Relaxed structures from a DFT study of Mo substituting for Si at the coincidence interface of tetragonal MoSi2(110) with N-terminated TiN(111)

They can include metastable forms and reference structures, such as a clean host or a free molecule. Learned potentials proposed many of the starting structures, and made any amorphous part.

A periodic cell (Mo27N36Si51Ti27), relaxed in r2SCAN with the first 30 atoms held:
141
Lattice="9.0347 0 0 4.4959 7.8367 0 1.022 0.5919 23.6454" pbc="T T T"
Ti 1.481 0.875 19.153
Ti 4.508 0.895 19.246
Ti 7.517 0.874 19.198
Ti 2.994 3.488 19.2
Ti 5.972 3.499 19.177
Ti 9.009 3.476 19.153
Ti 4.486 6.066 19.177
Ti 10.533 6.091 19.246
Ti 7.482 6.087 19.255
N 4.514 2.606 20.216
N 9.011 5.101 20.225
N 6.029 5.245 20.211
N 12.02 5.245 20.216
N 7.388 7.903 20.225
N 10.524 2.616 20.314
N 10.594 7.89 20.313
N 7.52 2.629 20.369
N 13.536 7.84 20.369
Mo 9.047 1.76 21.849
Si 6.799 3.035 22.034
Si 11.227 3.023 22.005
Si 9.047 4.551 21.963
Si 13.53 7.013 22.034
Si 6.929 8.209 21.963
Si 11.17 8.223 22.036
Mo 4.515 1.828 22.251
Mo 6.718 5.645 22.257
Mo 11.346 5.633 22.251
Si 4.536 4.381 22.397
Si 8.975 6.952 22.472
Si 6.907 0.526 0.718
Si 9.097 1.794 0.659
Mo 6.874 3.107 0.748
Mo 4.59 7.05 0.747
Si 2.352 0.537 0.769
Si 4.615 1.806 0.773
Mo 2.336 3.112 0.822
Si 4.629 4.439 0.823
Si 9.146 4.406 0.77
Si 11.372 5.738 0.773
Mo 9.139 7.051 0.819
Si 6.834 5.717 0.863
Mo 3.486 1.159 3.045
Mo 8.002 1.164 3.025
Si 5.762 2.475 3.018
Si 10.258 2.472 3.038
Si 3.449 3.761 3.041
Si 7.982 3.758 3.026
Mo 5.728 5.08 3.046
Mo 10.245 5.087 3.048
Si 12.519 6.404 3.017
Si 5.702 7.693 3.025
Si 10.241 7.694 3.048
Si 8.009 6.401 3.05
Si 2.357 0.523 5.29
Si 6.891 0.524 5.297
Si 4.596 1.815 5.293
Si 9.109 1.812 5.311
Mo 2.34 3.12 5.301
Mo 6.864 3.122 5.296
Si 4.606 4.435 5.304
Si 9.128 4.434 5.301
Si 6.841 5.728 5.298
Si 11.36 5.731 5.3
Mo 4.59 7.046 5.298
Mo 9.111 7.05 5.301
Mo 5.721 5.079 7.546
Mo 10.24 5.077 7.543
Si 7.987 6.394 7.523
Mo 3.47 1.174 7.554
Mo 8.004 1.168 7.593
Si 5.752 2.48 7.554
Si 10.235 2.471 7.607
Si 3.437 3.774 7.575
Si 7.986 3.779 7.601
Si 12.507 6.391 7.576
Si 5.709 7.687 7.569
Si 10.25 7.707 7.566
Si 4.574 1.906 9.734
Mo 9.129 7.092 9.71
Si 2.425 0.431 9.786
Mo 2.322 3.166 9.82
Mo 6.816 3.159 9.815
Si 4.577 4.451 9.787
Si 6.885 5.728 9.766
Si 11.325 5.75 9.82
Mo 4.628 6.973 9.809
Si 6.882 0.473 9.89
Si 9.105 4.584 9.874
Si 9.033 1.777 9.967
Mo 4.483 0.581 11.898
Mo 1.456 0.946 11.946
Mo 9.005 3.383 12.047
Si 6.062 3.541 12.134
Si 3.044 3.57 12.125
Si 4.534 6.147 12.16
N 4.535 2.782 12.888
N 5.867 5.144 13.015
N 12.226 5.16 12.988
N 7.347 2.7 13.114
N 10.754 2.739 13.084
N 13.553 7.657 13.138
N 7.51 7.814 13.096
N 9.033 5.134 13.152
N 10.438 7.841 13.165
Ti 9.009 1.714 14.124
Ti 8.99 6.787 14.171
Ti 11.874 7.052 14.209
Ti 6.016 1.712 14.305
Ti 7.551 4.378 14.34
Ti 10.512 4.38 14.331
Ti 6.114 7.013 14.286
Ti 3.025 1.722 14.379
Ti 4.52 4.387 14.487
N 1.488 0.88 15.467
N 4.513 0.876 15.526
N 7.528 0.873 15.452
N 3.007 3.49 15.537
N 6.013 3.481 15.54
N 9.029 3.454 15.48
N 4.508 6.099 15.52
N 7.522 6.099 15.532
N 10.519 6.101 15.493
Ti 7.503 2.589 16.704
Ti 10.543 2.597 16.689
Ti 9.029 5.261 16.733
Ti 7.542 7.821 16.716
Ti 10.481 7.826 16.713
Ti 13.519 7.82 16.682
Ti 4.511 2.653 16.765
Ti 6.035 5.209 16.75
Ti 12.034 5.212 16.758
N 2.993 1.736 17.935
N 6.029 1.731 17.948
N 9.013 1.729 17.933
N 7.53 4.344 17.933
N 10.518 4.348 17.935
N 5.996 6.985 17.922
N 12.021 6.987 17.936
N 4.498 4.366 17.979
N 9.016 6.965 17.985

A periodic cell (Mo27N36Si51Ti27), relaxed in r2SCAN with the first 30 atoms held:
141
Lattice="9.0347 0 0 4.4959 7.8367 0 1.022 0.5919 23.6454" pbc="T T T"
Ti 1.481 0.875 19.153
Ti 4.508 0.895 19.246
Ti 7.517 0.874 19.198
Ti 2.994 3.488 19.2
Ti 5.972 3.499 19.177
Ti 9.009 3.476 19.153
Ti 4.486 6.066 19.177
Ti 10.533 6.091 19.246
Ti 7.482 6.087 19.255
N 4.514 2.606 20.216
N 9.011 5.101 20.225
N 6.029 5.245 20.211
N 12.02 5.245 20.216
N 7.388 7.903 20.225
N 10.524 2.616 20.314
N 10.594 7.89 20.313
N 7.52 2.629 20.369
N 13.536 7.84 20.369
Mo 9.047 1.76 21.849
Si 6.799 3.035 22.034
Si 11.227 3.023 22.005
Si 9.047 4.551 21.963
Si 13.53 7.013 22.034
Si 6.929 8.209 21.963
Si 11.17 8.223 22.036
Mo 4.515 1.828 22.251
Mo 6.718 5.645 22.257
Mo 11.346 5.633 22.251
Si 4.536 4.381 22.397
Si 8.975 6.952 22.472
Si 6.91 0.521 0.716
Si 9.098 1.789 0.659
Mo 6.875 3.101 0.746
Mo 4.592 7.044 0.748
Si 2.352 0.532 0.768
Si 4.617 1.8 0.771
Mo 2.338 3.106 0.822
Si 4.63 4.434 0.824
Si 9.148 4.4 0.768
Si 11.374 5.732 0.773
Mo 9.14 7.046 0.82
Si 6.835 5.711 0.862
Mo 3.487 1.149 3.047
Mo 8.006 1.154 3.024
Si 5.765 2.465 3.014
Si 10.261 2.461 3.035
Si 3.452 3.75 3.042
Si 7.987 3.749 3.026
Mo 5.73 5.069 3.046
Si 8.011 6.389 3.047
Si 12.522 6.394 3.018
Si 5.704 7.682 3.027
Si 10.246 7.684 3.048
Mo 10.249 5.075 3.05
Si 2.359 0.504 5.293
Si 6.899 0.509 5.292
Si 4.6 1.796 5.288
Si 9.12 1.797 5.31
Mo 2.346 3.106 5.307
Mo 6.872 3.109 5.294
Si 4.606 4.419 5.305
Si 9.138 4.418 5.307
Si 6.844 5.714 5.292
Si 11.366 5.713 5.302
Mo 4.594 7.03 5.302
Mo 9.118 7.031 5.296
Mo 3.478 1.137 7.543
Si 5.751 2.462 7.536
Mo 5.718 5.056 7.541
Si 7.99 6.365 7.522
Si 10.254 7.68 7.54
Mo 8.016 1.159 7.583
Si 3.428 3.74 7.582
Si 7.988 3.756 7.578
Mo 10.245 5.066 7.566
Si 12.509 6.373 7.593
Si 5.716 7.67 7.579
Si 10.265 2.456 7.657
Si 4.576 1.876 9.694
Si 6.862 5.701 9.749
Mo 9.158 7.018 9.689
Si 2.486 0.383 9.84
Si 6.877 0.467 9.802
Mo 2.327 3.065 9.835
Mo 6.791 3.152 9.803
Si 4.576 4.419 9.757
Si 9.093 4.478 9.825
Mo 4.615 6.944 9.816
Si 11.384 5.653 9.926
Si 8.974 1.71 9.988
Mo 1.426 0.983 11.934
Si 9.862 6.41 11.947
Mo 4.272 0.884 11.951
Mo 9.021 3.287 11.979
Si 6.035 3.514 12.16
Si 4.458 6.143 12.203
N 4.646 2.681 13.044
N 5.846 5.147 12.987
N 7.375 2.714 13.117
N 10.598 2.668 13.129
N 9.131 5.26 13.059
N 12.171 5.337 13.143
N 10.415 7.716 13.066
N 13.568 7.694 13.16
N 7.443 7.858 13.154
Ti 6.021 1.645 14.232
Ti 8.981 1.738 14.19
Ti 10.634 4.345 14.169
Ti 2.974 1.822 14.252
Ti 4.473 4.302 14.347
Ti 7.587 4.418 14.319
Ti 6.09 7.022 14.319
Ti 8.964 6.955 14.414
Ti 12.002 7 14.351
N 1.483 0.887 15.499
N 4.509 0.891 15.505
N 7.521 0.888 15.506
N 2.999 3.504 15.519
N 6.029 3.492 15.513
N 9.027 3.497 15.471
N 4.516 6.094 15.525
N 7.496 6.095 15.545
N 10.528 6.092 15.515
Ti 4.514 2.621 16.735
Ti 7.497 2.586 16.7
Ti 10.536 2.637 16.67
Ti 12.024 5.229 16.747
Ti 6.033 5.253 16.725
Ti 9.019 5.263 16.723
Ti 7.534 7.815 16.733
Ti 13.499 7.852 16.723
Ti 10.522 7.856 16.765
N 9.016 1.749 17.933
N 2.993 1.755 17.931
N 10.523 4.347 17.936
N 7.52 4.351 17.924
N 5.997 6.98 17.934
N 6.023 1.746 17.955
N 4.496 4.356 17.959
N 9.016 6.973 17.985
N 12.024 6.985 17.954

A periodic cell (Mo26N36Si52Ti27), relaxed in r2SCAN with the first 30 atoms held:
141
Lattice="9.0347 0 0 4.4959 7.8367 0 1.022 0.5919 23.6454" pbc="T T T"
Ti 1.481 0.875 19.153
Ti 4.508 0.895 19.246
Ti 7.517 0.874 19.198
Ti 2.994 3.488 19.2
Ti 5.972 3.499 19.177
Ti 9.009 3.476 19.153
Ti 4.486 6.066 19.177
Ti 10.533 6.091 19.246
Ti 7.482 6.087 19.255
N 4.514 2.606 20.216
N 9.011 5.101 20.225
N 6.029 5.245 20.211
N 12.02 5.245 20.216
N 7.388 7.903 20.225
N 10.524 2.616 20.314
N 10.594 7.89 20.313
N 7.52 2.629 20.369
N 13.536 7.84 20.369
Mo 9.047 1.76 21.849
Si 6.799 3.035 22.034
Si 11.227 3.023 22.005
Si 9.047 4.551 21.963
Si 13.53 7.013 22.034
Si 6.929 8.209 21.963
Si 11.17 8.223 22.036
Mo 4.515 1.828 22.251
Mo 6.718 5.645 22.257
Mo 11.346 5.633 22.251
Si 4.536 4.381 22.397
Si 8.975 6.952 22.472
Si 6.91 0.528 0.718
Si 9.098 1.795 0.66
Mo 6.876 3.108 0.749
Mo 4.592 7.051 0.75
Si 2.354 0.539 0.77
Si 4.616 1.807 0.773
Mo 2.338 3.113 0.823
Si 4.63 4.441 0.825
Si 9.149 4.407 0.77
Si 11.374 5.739 0.773
Mo 9.14 7.053 0.821
Si 6.835 5.718 0.864
Mo 8.006 1.168 3.028
Si 5.766 2.479 3.017
Si 10.262 2.475 3.038
Si 3.452 3.764 3.044
Si 7.988 3.762 3.026
Mo 5.732 5.084 3.049
Si 12.523 6.408 3.018
Si 5.705 7.697 3.029
Mo 3.488 1.163 3.051
Mo 10.25 5.089 3.053
Si 8.013 6.405 3.052
Si 10.245 7.697 3.052
Si 2.364 0.527 5.3
Si 6.899 0.53 5.296
Si 4.599 1.816 5.291
Si 9.119 1.819 5.311
Mo 2.347 3.126 5.313
Mo 6.872 3.129 5.296
Si 4.609 4.441 5.305
Si 9.137 4.441 5.306
Si 6.848 5.736 5.296
Si 11.366 5.736 5.301
Mo 4.595 7.051 5.301
Mo 9.119 7.053 5.308
Si 5.759 2.495 7.528
Mo 5.722 5.089 7.536
Mo 3.479 1.163 7.573
Mo 8.019 1.186 7.582
Si 3.433 3.77 7.58
Si 7.995 3.795 7.575
Mo 10.239 5.104 7.572
Si 7.991 6.4 7.554
Si 12.502 6.397 7.583
Si 5.704 7.692 7.565
Si 10.258 7.709 7.566
Si 10.263 2.488 7.657
Si 4.64 1.898 9.695
Si 4.584 4.445 9.742
Si 2.362 0.369 9.785
Si 6.877 0.524 9.833
Mo 2.333 3.111 9.832
Mo 6.806 3.197 9.772
Si 6.847 5.724 9.79
Mo 4.589 6.96 9.803
Mo 9.147 7.111 9.763
Si 9.091 4.542 9.852
Si 11.378 5.686 9.865
Si 8.961 1.759 9.971
Si 3.792 1.148 11.79
Mo 1.341 1.004 11.892
Mo 9.001 3.322 11.983
Si 9.758 6.596 12.01
Si 6.002 3.4 12.119
Si 4.447 6.101 12.18
N 4.623 2.424 12.872
N 5.803 5.055 12.948
N 9.114 5.309 13.044
N 7.365 2.689 13.117
N 12.169 5.3 13.129
N 13.574 7.658 13.149
N 7.555 7.954 13.136
N 10.561 2.663 13.164
N 10.481 7.681 13.183
Ti 10.634 4.37 14.143
Ti 8.968 1.746 14.2
Ti 6.046 1.632 14.253
Ti 2.931 1.813 14.326
Ti 7.586 4.408 14.277
Ti 6.126 7.038 14.266
Ti 12.013 6.993 14.323
Ti 4.464 4.356 14.397
Ti 8.999 6.969 14.465
N 1.489 0.872 15.485
N 4.51 0.895 15.523
N 7.52 0.863 15.504
N 2.99 3.511 15.518
N 6.016 3.479 15.488
N 9.013 3.493 15.469
N 4.529 6.07 15.522
N 7.494 6.09 15.526
N 10.538 6.079 15.533
Ti 4.51 2.605 16.733
Ti 7.48 2.581 16.69
Ti 10.534 2.634 16.676
Ti 6.052 5.234 16.708
Ti 9.008 5.245 16.725
Ti 12.009 5.204 16.742
Ti 7.527 7.806 16.741
Ti 13.511 7.834 16.7
Ti 10.523 7.847 16.778
N 9.013 1.736 17.932
N 2.987 1.752 17.934
N 7.519 4.345 17.926
N 10.52 4.345 17.941
N 5.996 6.972 17.932
N 6.025 1.742 17.958
N 4.497 4.352 17.958
N 9.015 6.966 17.987
N 12.03 6.979 17.952

A periodic cell (Mo27N36Si51Ti27), relaxed in r2SCAN with the first 30 atoms held:
141
Lattice="9.0347 0 0 4.4959 7.8367 0 1.022 0.5919 23.6454" pbc="T T T"
Ti 1.481 0.875 19.153
Ti 4.508 0.895 19.246
Ti 7.517 0.874 19.198
Ti 2.994 3.488 19.2
Ti 5.972 3.499 19.177
Ti 9.009 3.476 19.153
Ti 4.486 6.066 19.177
Ti 10.533 6.091 19.246
Ti 7.482 6.087 19.255
N 4.514 2.606 20.216
N 9.011 5.101 20.225
N 6.029 5.245 20.211
N 12.02 5.245 20.216
N 7.388 7.903 20.225
N 10.524 2.616 20.314
N 10.594 7.89 20.313
N 7.52 2.629 20.369
N 13.536 7.84 20.369
Mo 9.047 1.76 21.849
Si 6.799 3.035 22.034
Si 11.227 3.023 22.005
Si 9.047 4.551 21.963
Si 13.53 7.013 22.034
Si 6.929 8.209 21.963
Si 11.17 8.223 22.036
Mo 4.515 1.828 22.251
Mo 6.718 5.645 22.257
Mo 11.346 5.633 22.251
Si 4.536 4.381 22.397
Si 8.975 6.952 22.472
Si 6.904 0.532 0.717
Si 9.094 1.8 0.659
Mo 6.87 3.114 0.747
Mo 4.586 7.055 0.746
Si 2.348 0.543 0.771
Si 4.612 1.811 0.775
Mo 2.332 3.117 0.819
Si 4.625 4.445 0.824
Si 9.143 4.411 0.772
Si 11.369 5.744 0.775
Mo 9.136 7.057 0.817
Si 6.83 5.724 0.863
Mo 3.479 1.169 3.044
Mo 7.997 1.174 3.023
Si 5.754 2.486 3.02
Si 10.253 2.482 3.042
Si 3.442 3.771 3.042
Si 7.976 3.768 3.029
Mo 5.72 5.091 3.046
Mo 10.239 5.097 3.044
Si 8.001 6.411 3.049
Si 12.512 6.414 3.019
Si 5.697 7.704 3.027
Si 10.235 7.704 3.049
Si 2.35 0.536 5.301
Si 6.882 0.543 5.29
Si 4.586 1.831 5.302
Si 9.102 1.828 5.313
Mo 2.329 3.138 5.295
Mo 6.854 3.136 5.298
Si 4.593 4.447 5.307
Si 9.119 4.448 5.302
Si 6.831 5.743 5.294
Si 11.353 5.744 5.303
Mo 4.58 7.063 5.304
Mo 9.103 7.059 5.288
Mo 3.454 1.198 7.542
Mo 5.709 5.095 7.532
Si 7.961 6.407 7.52
Si 10.231 7.724 7.521
Mo 7.987 1.203 7.595
Si 5.728 2.504 7.589
Si 10.243 2.496 7.597
Si 3.439 3.788 7.593
Si 7.964 3.796 7.6
Mo 10.236 5.09 7.55
Si 12.504 6.422 7.584
Si 5.69 7.712 7.606
Mo 9.095 7.067 9.639
Si 2.443 0.454 9.839
Si 6.785 0.485 9.809
Si 4.561 1.827 9.811
Mo 2.35 3.183 9.846
Si 4.573 4.514 9.792
Si 6.812 5.789 9.767
Si 11.328 5.778 9.803
Mo 4.587 7.076 9.792
Si 9.076 1.852 9.921
Mo 6.798 3.198 9.854
Si 9.073 4.59 9.856
Mo 1.416 0.949 11.977
Mo 7.632 0.959 12.048
Mo 9.039 3.384 11.984
Si 9.037 6.994 12.07
Si 3.038 3.616 12.183
Si 6.015 3.64 12.173
N 4.531 2.878 12.955
N 13.541 7.713 12.993
N 7.61 7.797 13.048
N 7.346 2.717 13.119
N 10.735 2.705 13.103
N 9.026 5.357 13.072
N 10.426 7.797 13.058
N 6.028 5.097 13.187
N 12.039 5.09 13.182
Ti 5.995 6.912 14.079
Ti 12.055 6.907 14.099
Ti 9.051 1.775 14.2
Ti 3.036 1.672 14.305
Ti 6.013 1.672 14.309
Ti 7.578 4.403 14.303
Ti 10.493 4.4 14.295
Ti 4.514 4.406 14.421
Ti 9.029 6.945 14.492
N 1.517 0.863 15.453
N 4.523 0.892 15.531
N 7.524 0.864 15.462
N 3.015 3.467 15.54
N 6.009 3.47 15.547
N 9.032 3.476 15.515
N 4.508 6.113 15.487
N 7.487 6.092 15.52
N 10.562 6.089 15.526
Ti 13.526 7.825 16.649
Ti 7.522 2.619 16.715
Ti 10.536 2.63 16.711
Ti 6.045 5.244 16.732
Ti 12.014 5.232 16.736
Ti 7.53 7.836 16.727
Ti 10.505 7.841 16.745
Ti 4.514 2.586 16.753
Ti 9.027 5.216 16.773
N 2.995 1.743 17.936
N 9.019 1.728 17.93
N 7.515 4.347 17.944
N 10.528 4.346 17.948
N 5.986 6.981 17.924
N 12.039 6.984 17.94
N 6.029 1.738 17.952
N 4.499 4.362 17.957
N 9.018 6.968 17.987

A periodic cell (Mo27N36Si51Ti27), relaxed in r2SCAN with the first 30 atoms held:
141
Lattice="9.0347 0 0 4.4959 7.8367 0 1.022 0.5919 23.6454" pbc="T T T"
Ti 1.481 0.875 19.153
Ti 4.508 0.895 19.246
Ti 7.517 0.874 19.198
Ti 2.994 3.488 19.2
Ti 5.972 3.499 19.177
Ti 9.009 3.476 19.153
Ti 4.486 6.066 19.177
Ti 10.533 6.091 19.246
Ti 7.482 6.087 19.255
N 4.514 2.606 20.216
N 9.011 5.101 20.225
N 6.029 5.245 20.211
N 12.02 5.245 20.216
N 7.388 7.903 20.225
N 10.524 2.616 20.314
N 10.594 7.89 20.313
N 7.52 2.629 20.369
N 13.536 7.84 20.369
Mo 9.047 1.76 21.849
Si 6.799 3.035 22.034
Si 11.227 3.023 22.005
Si 9.047 4.551 21.963
Si 13.53 7.013 22.034
Si 6.929 8.209 21.963
Si 11.17 8.223 22.036
Mo 4.515 1.828 22.251
Mo 6.718 5.645 22.257
Mo 11.346 5.633 22.251
Si 4.536 4.381 22.397
Si 8.975 6.952 22.472
Si 6.914 0.528 0.72
Si 9.105 1.797 0.665
Mo 6.881 3.11 0.745
Mo 4.598 7.051 0.745
Si 2.358 0.539 0.773
Si 4.622 1.808 0.776
Mo 2.343 3.113 0.821
Si 4.635 4.441 0.826
Si 9.153 4.407 0.774
Si 11.38 5.74 0.776
Mo 9.146 7.053 0.817
Si 6.842 5.719 0.866
Mo 3.5 1.162 3.046
Mo 8.017 1.169 3.018
Si 5.774 2.481 3.022
Si 10.273 2.475 3.044
Si 3.465 3.765 3.048
Si 7.998 3.764 3.033
Mo 5.741 5.084 3.046
Mo 10.26 5.091 3.046
Si 12.534 6.407 3.024
Si 5.718 7.697 3.033
Si 8.021 6.404 3.054
Si 10.254 7.697 3.053
Si 2.376 0.523 5.315
Si 6.913 0.532 5.293
Si 4.615 1.82 5.295
Si 9.132 1.816 5.309
Mo 2.355 3.128 5.295
Mo 6.888 3.124 5.29
Si 4.626 4.441 5.334
Si 9.146 4.44 5.321
Si 6.862 5.737 5.3
Si 11.382 5.734 5.299
Mo 9.132 7.047 5.301
Mo 4.607 7.056 5.293
Mo 3.493 1.176 7.547
Mo 5.717 5.073 7.502
Si 10.28 7.718 7.527
Mo 8.032 1.184 7.571
Si 5.762 2.495 7.571
Si 10.261 2.473 7.606
Si 3.466 3.771 7.585
Si 7.975 3.81 7.603
Mo 10.268 5.09 7.574
Si 7.996 6.395 7.579
Si 12.537 6.402 7.585
Si 5.749 7.662 7.616
Si 4.66 4.451 9.73
Mo 9.217 7.101 9.714
Si 2.469 0.361 9.799
Si 6.918 0.556 9.803
Si 4.627 1.825 9.782
Mo 2.382 3.128 9.831
Mo 6.846 3.163 9.822
Si 9.031 4.553 9.758
Mo 4.629 6.996 9.833
Si 9.086 1.778 9.941
Si 11.412 5.735 9.86
Mo 7.533 6.272 11.677
Si 10.043 6.669 11.932
Mo 1.407 0.878 12.006
Mo 8.945 3.402 11.975
Si 6.02 3.448 12.136
Si 3.035 3.507 12.143
Si 4.48 6.142 12.142
N 5.885 5.165 12.942
N 9.202 5.347 12.891
N 4.514 2.814 12.979
N 12.21 5.147 12.992
N 7.312 2.694 13.127
N 10.695 2.734 13.069
N 13.507 7.649 13.135
N 7.454 7.849 13.073
N 10.508 7.746 13.193
Ti 8.996 1.752 14.072
Ti 7.611 4.414 14.233
Ti 6.002 1.648 14.272
Ti 3.019 1.684 14.319
Ti 8.885 6.994 14.277
Ti 10.514 4.399 14.378
Ti 6.016 6.986 14.383
Ti 12.001 6.988 14.356
Ti 4.508 4.351 14.47
N 1.467 0.89 15.472
N 4.503 0.864 15.501
N 7.522 0.881 15.454
N 2.993 3.474 15.508
N 6.019 3.491 15.51
N 9.01 3.475 15.453
N 4.496 6.092 15.548
N 7.504 6.085 15.536
N 10.506 6.104 15.524
Ti 7.507 2.605 16.669
Ti 10.518 2.627 16.667
Ti 6.019 5.241 16.728
Ti 9.008 5.265 16.719
Ti 7.539 7.834 16.731
Ti 10.473 7.818 16.729
Ti 13.492 7.844 16.704
Ti 4.487 2.615 16.753
Ti 12.056 5.216 16.763
N 2.986 1.747 17.935
N 6.024 1.738 17.938
N 9.008 1.743 17.937
N 7.524 4.345 17.923
N 10.511 4.35 17.93
N 5.993 6.982 17.93
N 4.503 4.351 17.974
N 9.005 6.971 17.993
N 12.016 6.989 17.951

A periodic cell (Mo27N36Si51Ti27), relaxed in r2SCAN with the first 30 atoms held:
141
Lattice="9.0347 0 0 4.4959 7.8367 0 1.022 0.5919 23.6454" pbc="T T T"
Ti 1.481 0.875 19.153
Ti 4.508 0.895 19.246
Ti 7.517 0.874 19.198
Ti 2.994 3.488 19.2
Ti 5.972 3.499 19.177
Ti 9.009 3.476 19.153
Ti 4.486 6.066 19.177
Ti 10.533 6.091 19.246
Ti 7.482 6.087 19.255
N 4.514 2.606 20.216
N 9.011 5.101 20.225
N 6.029 5.245 20.211
N 12.02 5.245 20.216
N 7.388 7.903 20.225
N 10.524 2.616 20.314
N 10.594 7.89 20.313
N 7.52 2.629 20.369
N 13.536 7.84 20.369
Mo 9.047 1.76 21.849
Si 6.799 3.035 22.034
Si 11.227 3.023 22.005
Si 9.047 4.551 21.963
Si 13.53 7.013 22.034
Si 6.929 8.209 21.963
Si 11.17 8.223 22.036
Mo 4.515 1.828 22.251
Mo 6.718 5.645 22.257
Mo 11.346 5.633 22.251
Si 4.536 4.381 22.397
Si 8.975 6.952 22.472
Si 6.904 0.519 0.724
Si 9.094 1.787 0.662
Si 2.349 0.53 0.773
Si 4.612 1.798 0.777
Mo 2.333 3.104 0.822
Mo 6.871 3.099 0.751
Si 4.625 4.432 0.827
Si 9.144 4.399 0.773
Si 11.369 5.73 0.777
Mo 4.587 7.042 0.752
Mo 9.136 7.044 0.822
Si 6.831 5.709 0.865
Mo 7.997 1.151 3.03
Si 5.754 2.461 3.025
Si 10.251 2.457 3.046
Si 3.442 3.746 3.048
Si 7.976 3.743 3.032
Si 12.513 6.39 3.025
Si 5.696 7.68 3.032
Mo 3.479 1.144 3.052
Mo 5.721 5.066 3.05
Mo 10.239 5.072 3.052
Si 8.002 6.387 3.052
Si 10.236 7.681 3.053
Si 2.351 0.502 5.302
Si 6.886 0.507 5.295
Si 4.588 1.794 5.31
Si 9.1 1.79 5.344
Mo 2.332 3.102 5.308
Mo 6.852 3.105 5.305
Si 4.598 4.415 5.311
Si 9.121 4.413 5.302
Si 6.83 5.708 5.299
Si 11.354 5.71 5.311
Mo 4.583 7.022 5.305
Mo 9.107 7.026 5.302
Si 7.97 6.368 7.515
Si 10.257 7.692 7.531
Mo 3.46 1.139 7.567
Mo 7.998 1.151 7.584
Si 5.742 2.442 7.592
Si 10.228 2.443 7.618
Si 3.43 3.739 7.584
Si 7.967 3.745 7.602
Mo 5.711 5.06 7.557
Mo 10.225 5.057 7.568
Si 12.491 6.389 7.592
Si 5.694 7.671 7.602
Mo 9.171 7.064 9.699
Si 2.418 0.411 9.833
Si 4.61 1.8 9.782
Mo 2.345 3.11 9.843
Mo 6.777 3.144 9.833
Si 4.567 4.397 9.776
Si 9.075 4.516 9.833
Si 6.836 5.711 9.764
Si 11.37 5.728 9.783
Mo 4.581 6.938 9.833
Si 8.958 1.707 9.986
Mo 6.596 0.34 10.956
Mo 1.366 0.937 11.996
Mo 9.007 3.344 11.997
Si 3.048 3.519 12.145
Si 8.937 6.93 12.089
Si 6.041 3.52 12.16
Si 4.539 6.114 12.161
N 10.455 7.808 12.93
N 4.529 2.828 12.981
N 12.22 5.148 12.981
N 5.877 5.157 13.01
N 9.019 5.36 13.04
N 7.616 7.783 13.039
N 7.356 2.726 13.126
N 10.73 2.735 13.102
N 13.539 7.65 13.127
Ti 9.029 1.749 14.144
Ti 3.054 1.689 14.294
Ti 6.019 1.703 14.263
Ti 7.603 4.43 14.292
Ti 10.499 4.433 14.294
Ti 6.106 7.016 14.293
Ti 11.986 6.999 14.263
Ti 4.515 4.368 14.473
Ti 9.011 6.971 14.483
N 7.533 0.883 15.443
N 1.505 0.887 15.466
N 4.531 0.909 15.524
N 3.004 3.493 15.516
N 6.024 3.494 15.52
N 9.032 3.49 15.465
N 4.507 6.112 15.52
N 10.557 6.104 15.524
N 7.513 6.104 15.557
Ti 4.511 2.613 16.744
Ti 7.507 2.611 16.675
Ti 10.544 2.627 16.66
Ti 6.036 5.25 16.722
Ti 12.025 5.239 16.745
Ti 9.038 5.257 16.738
Ti 7.537 7.85 16.738
Ti 10.501 7.835 16.732
Ti 13.515 7.839 16.676
N 6.037 1.746 17.944
N 9.015 1.742 17.931
N 2.99 1.753 17.938
N 7.525 4.346 17.927
N 10.522 4.347 17.938
N 5.994 6.99 17.927
N 12.032 6.994 17.944
N 4.504 4.362 17.961
N 9.018 6.976 17.994
